Relaxed structures: amorphous Sb40Ge20Ga10S30

A learned potential made each cell by melting and quenching, and DFT then relaxed it at 0 K.

A cell of the glass, with its volume free (10 Ga, 20 Ge, 30 S and 40 Sb atoms), relaxed in r2SCAN+rVV10:
100
Lattice="13.8827 0 0 0 13.8827 0 0 0 13.8827" pbc="T T T"
Sb 12.769 0.577 0.096
Sb 4.527 3.869 0.063
Ge 0.971 10.836 0.158
Ge 8.453 13.135 0.195
Sb 7.211 2.775 0.454
Ge 2.299 8.986 1.04
S 9.69 11.394 1.051
S 6.022 10.599 1.282
S 8.628 7.851 1.547
Sb 10.818 4.077 1.694
Ge 2.091 5.041 1.719
S 0.919 3.091 1.846
Sb 6.677 0.359 1.942
Sb 0.095 12.599 1.878
Sb 3.879 13.547 2.021
S 5.23 7.111 2.146
Ga 8.055 9.949 2.129
Ge 4.473 9.23 2.229
Sb 0.698 7.335 2.43
Sb 8.064 4.636 2.555
Ga 11.627 11.517 2.559
Ge 4.407 4.574 2.679
Sb 10.286 1.377 2.821
S 11.88 9.299 2.857
Sb 3.994 1.967 3.715
Sb 12.758 4.423 3.797
Ge 8.485 2.71 4.329
S 8.355 10.172 4.366
S 13.856 0.687 4.496
Ga 10.338 8.995 4.454
S 10.897 12.553 4.471
Ge 4.048 9.409 4.648
Ge 12.002 2.033 4.74
S 9.634 6.844 4.712
Ge 1.78 8.077 4.811
S 4.07 11.667 4.779
Sb 6.463 0.949 4.973
S 0.543 11.068 5.219
S 2.293 5.845 5.387
S 6.248 5.326 5.492
Ge 1.794 1.799 5.616
Ge 11.158 5.475 5.572
Ga 12.87 12.722 5.564
Sb 6.224 8.62 6.119
Ga 2.408 12.038 6.255
Ge 9.561 3.755 6.353
S 11.354 9.503 6.538
Ga 4.296 5.51 6.568
Sb 13.841 8.938 6.756
S 0.321 3.036 6.928
S 8.985 0.428 7.072
Ga 0.813 5.211 7.116
S 12.704 6.402 7.146
S 2.192 0.211 7.153
Ga 7.431 4.401 7.236
Sb 11.032 1.813 7.319
Sb 9.969 12.04 7.349
S 3.726 3.495 7.449
Sb 6.513 11.219 7.384
Sb 5.814 2.243 7.578
S 4.456 7.547 7.722
S 12.288 12.832 7.749
Sb 9.494 7.847 7.873
S 2.773 10.799 8.121
S 7.699 6.03 8.884
S 1.681 5.978 9.075
Ge 7.964 9.793 9.134
Ge 4.532 11.874 9.102
Ge 4.64 0.549 9.419
Ga 5.668 7.012 9.585
Sb 13.421 1.908 9.742
S 10.22 3.684 10.086
S 10.596 7.575 10.101
Sb 0.908 12.366 10.155
Sb 0.147 9.568 10.287
Sb 9.782 11.454 10.316
Sb 9.133 0.851 10.531
Sb 2.433 1.856 10.535
Ge 2.775 4.588 10.499
Ga 9.358 5.708 10.597
S 4.986 5.149 10.691
Sb 2.9 8.732 10.654
S 6.627 8.752 10.69
Sb 12.428 13.454 11.32
Sb 13.083 6.324 11.354
Sb 6.359 0.928 11.495
Sb 12.154 3.549 11.742
Sb 4.376 10.933 11.66
Sb 7.314 12.111 11.87
Ge 2.215 12.275 12.454
S 8.757 5.756 12.737
Sb 1.572 5.418 12.805
Sb 12.698 10.061 12.751
Ge 2.975 7.616 13.024
Sb 9.366 8.118 13.14
Sb 3.121 0.775 13.298
Sb 9.785 1.513 13.343
Ge 0.866 2.385 13.53
Sb 5.438 6.618 13.55
Sb 12.136 7.432 13.83

A cell of the glass, with its volume free (10 Ga, 20 Ge, 30 S and 40 Sb atoms), relaxed in r2SCAN+rVV10:
100
Lattice="13.9215 0 0 0 13.9215 0 0 0 13.9215" pbc="T T T"
Sb 11.258 0.783 0.06
Ga 1.282 1.656 0.32
S 1.123 13.193 0.307
S 3.436 2.197 0.368
Sb 7.403 12.342 0.699
Ge 9.73 8.982 0.761
Sb 3.673 12.758 0.778
S 12.531 4.589 1.002
Ga 12.261 6.856 1.314
Sb 7.296 1.815 1.362
Ge 3.299 10.145 1.406
Sb 11.465 10.758 1.639
Ge 5.495 8.95 1.711
Ge 7.715 10.03 1.862
Sb 8.076 4.473 2.012
S 10.087 7.145 1.987
Sb 13.143 13.519 1.992
Sb 5.22 4.916 2.35
Sb 9.544 0.264 2.364
S 0.482 1.801 2.562
Ga 13.374 3.836 2.984
Ge 1.647 7.022 2.996
S 13.373 7.773 3.049
Sb 3.419 13.811 3.448
Ge 5.725 1.262 3.479
Sb 1.586 10.648 3.489
Sb 5.188 7.36 3.859
S 1.256 4.859 4.069
S 11.502 3.766 4.328
Sb 11.178 1.328 4.533
Sb 7.983 10.429 4.501
Sb 4.208 11.272 4.537
Sb 10.792 10.983 4.652
Sb 5.187 3.502 4.884
Sb 7.898 7.52 4.871
Sb 7.221 13.51 4.898
Sb 7.96 4.215 5.025
Ge 1.678 8.47 5.063
Sb 11.326 8.143 5.45
Ge 8.733 1.656 5.633
Ge 0.718 12.434 6.048
Sb 0.546 5.169 6.504
S 0.122 0.754 6.585
Ge 13.821 7.82 6.648
Sb 3.734 7.991 6.702
Sb 11.28 5.101 7.103
Sb 3.298 12.259 7.113
Ge 3.225 5.276 7.198
Sb 5.756 0.022 7.382
Sb 6.7 7.652 7.495
Sb 11.701 0.213 7.594
S 3.156 2.201 7.61
S 13.436 11.356 7.676
Sb 9.894 11.377 7.797
S 8.842 1.069 7.883
Sb 8.531 5.046 7.852
Sb 9.768 8.529 7.964
Ge 7.314 12.017 8.342
Ge 11.894 2.783 8.373
Ga 1.229 1.452 8.5
Sb 2.904 9.908 8.814
S 5.714 4.13 8.874
Ge 0.225 8.661 9.067
Sb 6.06 9.872 9.179
Ge 8.471 2.847 9.337
S 13.886 3.181 9.29
S 11.911 5.956 9.5
Ga 4.17 2.659 9.578
Ge 2.685 5.862 9.635
Ga 13.848 12.409 9.716
S 1.879 13.582 9.77
Ge 11.605 8.194 9.934
S 12.106 13.793 10.033
S 10.624 2.727 10.305
S 8.238 5.977 10.557
S 1.089 7.092 10.582
S 4.481 7.016 10.683
Sb 7.924 13.049 10.739
Ga 6.064 5.308 10.763
S 5.074 0.999 10.859
S 2.626 3.831 10.864
Sb 10.169 11.273 11.023
Sb 7.976 9.331 11.316
S 0.097 10.842 11.371
Ga 11.545 4.611 11.472
Sb 7.208 1.902 11.636
Sb 2.482 11.213 11.624
Sb 6.18 11.397 12.228
Ge 10.625 7.884 12.423
S 13.746 2.145 12.658
S 5.896 4.196 12.717
Ge 13.76 4.484 12.732
Sb 9.309 5.502 12.738
Ga 3.858 7.384 12.932
Ga 3.613 4.008 12.971
S 12.729 7.767 13.214
S 2.456 9.257 13.299
S 5.92 7.769 13.773
Ge 10.107 12.209 13.77
S 2.639 5.803 13.908

A cell of the glass, with its volume free (10 Ga, 20 Ge, 30 S and 40 Sb atoms), relaxed in r2SCAN+rVV10:
100
Lattice="13.9606 0 0 0 13.9606 0 0 0 13.9606" pbc="T T T"
S 1.243 12.44 0.12
Ge 7.446 4.778 0.291
Sb 1.532 6.384 0.794
S 10.504 8.613 0.816
Ga 5.586 0.057 0.978
Ge 2.21 1.887 0.958
Sb 13.507 1.159 1.062
S 9.891 0.804 1.414
Sb 12.205 3.694 1.379
S 7.647 6.873 1.427
Ga 11.44 10.527 1.481
Ge 8.781 12.885 1.763
S 3.613 0.453 2.055
Ge 2.342 4.048 2.099
S 7.124 9.911 2.232
Ge 1.092 11.544 2.246
Ge 5.642 7.832 2.422
S 13.417 9.996 2.413
Sb 3.077 9.544 2.501
Ge 9.67 6.349 2.704
Sb 4.661 5.065 2.856
S 6.862 13.472 2.93
Sb 13.669 7.023 3.013
Ge 0.15 4.428 3.106
S 10.191 11.655 3.104
Sb 6.602 2.993 3.39
Ga 6.311 11.378 3.811
Ga 8.787 9.886 3.9
Sb 0.466 13.607 4.026
Ge 8.449 4.725 4.301
Ge 1.865 7.878 4.314
S 4.115 10.964 4.329
S 9.703 7.94 4.436
Sb 9.722 0.88 5.173
Sb 5.926 7.764 5.214
Sb 3.618 6.043 5.317
S 7.725 11.08 5.502
Sb 13.256 3.341 5.606
Sb 2.683 2.265 5.655
Sb 5.586 1.948 5.844
Sb 12.317 10.061 5.829
Sb 2.687 13.353 5.882
Sb 10.211 3.574 5.963
Ge 7.39 5.798 6.245
Sb 1.269 9.617 6.236
Ge 13.17 12.539 6.175
S 0.217 5.531 6.271
Ge 4.106 9.524 6.391
Ge 11.491 0.164 7.057
Sb 11.393 6.621 7.309
Sb 8.107 0.253 7.553
Sb 5.798 4.164 7.587
S 1.045 12.663 7.696
S 4.993 11.038 7.755
S 8.445 9.013 7.92
Ge 8.861 6.761 7.983
Sb 12.49 2.327 8.234
Sb 12.008 9.157 8.521
Sb 2.605 2.471 8.554
Sb 1.095 5.769 8.605
Ge 0.634 8.414 8.608
S 10.148 13.136 8.584
Sb 8.179 2.952 8.791
Sb 4.47 0.305 9.046
Sb 0.565 0.593 9.43
S 5.073 7.554 9.546
Sb 12.391 5.325 9.676
Ga 5.011 9.813 9.664
Ge 8.169 8.96 10.111
Sb 7.825 6.24 10.41
Sb 6.481 1.553 10.718
S 6.856 10.62 10.738
S 12.844 11.896 10.688
Sb 4.83 3.863 10.927
Ga 1.594 8.732 10.877
S 3.187 10.453 10.964
S 10.074 9.605 11.359
Sb 2.984 13.574 11.394
Sb 10.256 2.664 11.528
Sb 0.463 3.476 11.506
S 2.342 6.644 11.611
Ga 10.806 11.82 11.673
Ga 4.527 7.185 11.769
S 8.85 13.097 11.985
Sb 12.181 7.027 12.098
Sb 12.768 1.298 12.233
Sb 2.89 2.239 12.378
Sb 9.698 5.358 12.49
S 0.333 9.115 12.791
Ga 13.689 11.301 12.763
S 5.404 5.252 12.973
Ga 8.898 1.203 13.341
S 5.186 8.605 13.39
Sb 8.542 9.066 13.373
Ge 3.787 10.44 13.368
Ge 13.548 5.109 13.458
S 5.751 12.203 13.503
Ge 7.974 11.725 13.655
S 11.728 12.054 13.807
S 6.687 1.728 13.877

A cell of the glass, with its volume free (10 Ga, 20 Ge, 30 S and 40 Sb atoms), relaxed in r2SCAN+rVV10:
100
Lattice="14.1144 0 0 0 14.1144 0 0 0 14.1144" pbc="T T T"
Sb 8.975 3.255 0.057
Sb 8.244 6.891 0.105
Sb 10.047 10.834 0.351
Sb 12.164 12.674 0.768
Sb 3.913 8.914 0.951
S 7.35 13.378 1.043
Sb 11.272 8.504 1.496
Sb 4.868 4.672 1.714
Sb 2.449 6.181 1.691
Sb 7.616 11.043 1.818
Sb 0.642 1.686 2.008
S 2.645 13.106 2.236
Sb 12.031 5.356 2.549
Sb 8.301 2.317 2.671
S 0.978 9.755 2.722
Sb 10.851 0.934 2.834
Ge 8.303 6.562 2.766
Ge 2.798 2.981 3.159
Sb 4.718 13.903 3.223
Ge 5.962 6.421 3.347
Ge 9.568 4.562 3.398
Ge 4.959 8.886 3.435
Ge 12.95 9.397 3.41
Ga 1.561 11.727 3.699
Sb 9.886 12.511 3.819
Sb 9.669 8.571 3.903
Sb 13.42 3.304 3.983
S 13.851 13.001 4.087
Ge 5.059 11.38 4.276
Sb 1.558 5.012 4.368
Ge 12.233 11.481 4.573
Sb 12.103 7.238 4.848
S 3.27 8.124 4.902
Ge 3.583 1.42 5.028
S 5.318 5.055 5.05
Ge 11.322 1.473 5.471
S 3.008 11.676 5.547
S 9.238 4.788 5.603
S 6.756 11.598 5.704
Ga 4.636 6.81 6.241
S 5.403 1.951 6.288
S 6.738 7.827 6.311
Sb 9.818 13.475 6.539
Ga 2.841 9.644 6.59
Sb 13.386 0.154 6.756
Ge 1.882 1.213 6.948
Ge 10.177 3.175 6.983
Ga 6.608 9.94 7.226
S 0.751 9.285 7.267
Sb 12.01 11.737 7.263
S 1.309 3.35 7.358
S 12.106 4.567 7.438
Sb 5.086 14.03 7.656
Ge 7.452 5.988 7.803
S 9.555 7.147 7.83
S 3.648 6.333 8.195
S 4.478 9.917 8.239
Ga 13.533 3.181 8.63
S 8.222 10.52 8.665
S 3.048 0.682 8.829
Sb 0.885 7.317 8.756
S 12.705 1.099 8.928
Ga 11.145 5.955 8.986
S 12.483 7.848 9.129
Ga 4.7 7.898 9.448
Ga 8.687 8.498 9.485
S 8.592 14.007 9.545
Ge 6.497 0.777 9.776
S 6.825 7.168 9.919
Sb 9.644 2.177 10.154
Sb 6.996 3.34 10.198
Sb 2.137 11.583 10.287
S 14.035 4.145 10.654
Sb 11.003 12.228 10.721
S 10.357 4.987 10.867
Sb 1.565 8.872 11.196
Ga 11.969 8.324 11.309
Sb 4.853 11.356 11.289
S 12.812 10.532 11.433
S 3.803 7.965 11.501
S 9.74 8.377 11.462
Ge 0.894 2.053 11.571
Sb 3.324 3.365 11.584
Ge 5.59 13.898 11.833
Sb 8.652 11.1 11.989
Ga 12.286 4.922 12.065
Sb 11.991 0.124 12.511
Ge 9.515 1.145 12.682
S 12.88 6.982 12.842
Ge 6.656 3.211 12.88
Sb 1.555 12.705 12.893
Ge 7.795 13.482 12.902
Sb 1.746 5.252 13.203
Sb 5.738 5.682 13.286
Sb 4.555 1.626 13.514
Ge 0.39 3.055 13.846
S 12.271 3.514 13.849
Sb 6.535 9.26 13.802
Sb 13.898 10.59 13.774
Sb 4.015 11.69 14.036

A cell of the glass, with its volume free (10 Ga, 20 Ge, 30 S and 40 Sb atoms), relaxed in r2SCAN+rVV10:
100
Lattice="13.9414 0 0 0 13.9414 0 0 0 13.9414" pbc="T T T"
Sb 10.234 10.837 0.133
Sb 12.676 3.255 0.223
Sb 1.871 11.049 0.283
S 9.572 8.336 0.413
Ge 3.262 2.543 0.621
Sb 8.701 2.496 0.593
S 0.604 7.169 0.676
S 7.031 5.475 1.125
S 7.061 11.443 1.22
Ga 6.322 9.341 1.723
Ge 11.106 0.341 1.86
S 3.514 6.211 1.978
S 13.2 13.49 1.955
S 13.296 9.822 2.102
Sb 0.943 3.083 2.188
S 11.573 6.278 2.247
Sb 10.984 2.989 2.55
Sb 8.181 7.605 2.58
S 7.852 0.664 2.69
Ga 5.462 5.172 2.809
Sb 2.246 9.784 2.901
Ga 11.788 8.425 2.977
S 4.985 3.016 3.126
Ga 6.08 12.019 3.156
S 4.497 13.596 3.228
S 9.79 9.599 3.343
S 4.831 9.966 3.449
Ga 13.27 11.686 3.413
Sb 1.577 5.562 3.5
Ge 9.542 13.328 3.775
Ga 6.889 2.21 4.058
S 1.507 11.804 4.077
Sb 13.223 1.977 4.308
S 5.934 6.642 4.449
S 8.405 3.765 4.608
Ge 10.804 5.965 4.795
S 7.77 11.871 4.851
S 11.791 11.814 5.123
S 12.213 7.964 5.211
Sb 2.097 1.617 5.447
Ga 10.773 9.794 5.433
Ge 4.228 13.808 5.42
Sb 3.18 4.302 5.631
S 9.77 0.697 5.775
Ga 7.258 5.305 5.757
S 6.118 1.169 6.04
Sb 12.853 4.346 6.013
S 8.946 6.901 5.989
Sb 5.897 9.717 6.439
Ga 7.779 13.559 6.406
Sb 3.572 11.433 6.732
Sb 1.513 8.05 6.831
Ge 1.221 5.356 7.134
Sb 12.022 0.417 7.215
Sb 4.307 7.427 7.303
S 9.796 9.956 7.472
S 6.235 4.637 7.647
Ga 9.728 7.709 7.968
Sb 1.495 0.68 8.094
Sb 11.408 3.053 8.187
S 11.786 6.818 8.265
Ge 12.237 10.279 8.458
S 7.803 12.875 8.53
Sb 4.142 1.744 8.775
Ge 8.015 4.771 9.035
Ge 0.717 8.904 9.278
Sb 6.415 9.971 9.308
Ge 4.269 11.553 9.309
S 8.026 7.184 9.366
Ge 1.155 4.684 9.505
Sb 11.244 12.72 9.542
Sb 7.677 1.161 9.716
Sb 13.717 2.383 9.748
S 4.609 8.089 9.73
Ge 2.886 9.693 10.228
Ge 4.502 13.694 10.465
Sb 3.387 3.701 10.687
Sb 11.693 6.68 10.734
Ge 0.495 6.788 10.668
Ge 11.417 9.389 10.651
Sb 10.306 1.749 11.024
S 1.241 12.343 10.985
Sb 9.083 10.576 11.413
Sb 6.764 4.223 11.541
Sb 12.959 13.056 11.842
Sb 6.711 13.63 11.97
Ge 2.671 13.745 12.032
Sb 8.321 7.925 12.162
Sb 1.647 2.224 12.411
Sb 9.556 4.253 12.396
Ge 2.997 9.142 12.649
Sb 12.771 10.281 12.724
Ge 1.883 6.853 12.781
Sb 5.571 8.516 13.228
Ge 5.583 5.871 13.324
Sb 9.788 0.084 13.414
Sb 6.002 2.085 13.407
Ge 3.323 5.035 13.879
Sb 12.438 6.176 13.906
S 3.547 12.842 13.92

A cell of the glass, with its volume free (10 Ga, 20 Ge, 30 S and 40 Sb atoms), relaxed in r2SCAN+rVV10:
100
Lattice="13.8656 0 0 0 13.8656 0 0 0 13.8656" pbc="T T T"
S 11.693 3.892 0.126
Sb 7.033 8.155 0.144
Ga 13.071 2.113 0.229
Sb 13.443 11.128 0.494
S 6.434 11.988 0.576
S 11.84 0.345 1.017
Sb 10.933 9.917 1.015
Sb 1.62 7.301 1.058
S 1.09 2.606 1.507
S 3.145 13.297 1.605
Sb 9.274 1.177 1.756
Sb 3.361 9.501 1.8
S 4.11 3.943 1.951
Ga 5.363 13.309 2.076
S 6.513 1.373 2.203
Sb 11.466 7.337 2.299
Sb 9.016 12.153 2.321
Sb 5.835 6.75 2.449
Sb 11.599 4.33 2.564
Ga 1.972 0.912 2.845
Sb 8.107 4.896 2.834
Ge 2.844 5.537 2.991
Sb 0.923 10.57 3.016
Ge 0.421 4.208 3.16
Ga 12.277 13.783 3.2
Ga 5.249 2.81 3.539
Sb 0.178 7.84 3.508
S 11.138 11.88 3.694
S 0.446 13.775 4.147
Sb 6.998 8.812 4.17
S 5.424 12.239 4.16
Sb 9.345 7.114 4.251
S 3.41 1.66 4.54
Ge 7.728 12.603 4.749
Sb 11.32 1.416 5.167
S 3.458 5.365 5.207
Ge 13.396 3.132 5.322
Sb 6.855 3.965 5.286
Sb 8.368 1.449 5.456
Ga 4.078 13.563 5.548
Sb 12.04 5.479 5.645
S 3.29 9.267 5.564
Sb 11.054 9.349 5.833
Ga 4.071 7.267 6.21
S 6.449 7.412 6.27
S 2.41 12.452 6.587
Sb 13.284 10.906 6.705
Sb 8.74 10.927 6.934
Ge 11.922 13.255 6.94
S 5.677 0.204 7.135
Sb 9.567 5.389 7.135
Sb 1.167 2.024 7.18
Sb 0.252 6.517 7.273
Ge 3.629 10.682 7.322
S 4.41 3.804 7.743
Ge 5.893 11.712 7.885
Ge 10.576 7.765 7.998
Ge 8.856 1.349 8.138
Sb 10.898 3.089 8.276
Ge 9.885 12.888 8.319
S 13.182 0.78 8.391
Ge 0.652 4.229 8.59
S 3.536 6.985 8.555
Ga 5.124 1.864 8.688
Sb 6.4 8.39 8.834
Ge 8.881 9.204 9.034
Ge 2.979 4.726 9.239
Sb 2.538 9.225 9.45
S 7.214 2.157 9.598
Sb 12.608 7.324 9.588
Sb 13.186 10.192 9.578
S 3.266 1.451 9.925
Sb 6.729 5.721 9.864
Ge 10.919 11.648 10.212
Ge 5.366 12.082 10.293
S 1.361 12.387 10.483
Ga 13.567 0.027 10.593
Sb 9.488 5.941 10.747
Ge 13.357 3.899 10.829
S 7.437 12.734 10.903
Sb 10.677 3.316 11.107
Sb 4.75 9.694 11.306
Ge 3.974 13.803 11.423
Sb 9.068 10.192 11.511
S 11.61 13.343 11.52
Ge 5.692 3.09 11.654
S 0.29 1.91 11.924
Sb 3.009 4.358 11.932
S 0.676 5.317 12.138
Ge 6.068 6.25 12.428
Sb 11.15 8.419 12.466
S 3.833 6.556 12.617
Sb 0.553 9.048 12.678
S 5.247 1.173 12.9
Sb 2.016 12.884 12.913
Ga 7.111 13.594 12.978
S 8.862 1.099 13.245
Ge 2.864 10.335 13.156
S 6.695 4.244 13.315
Sb 9.383 6.479 13.622
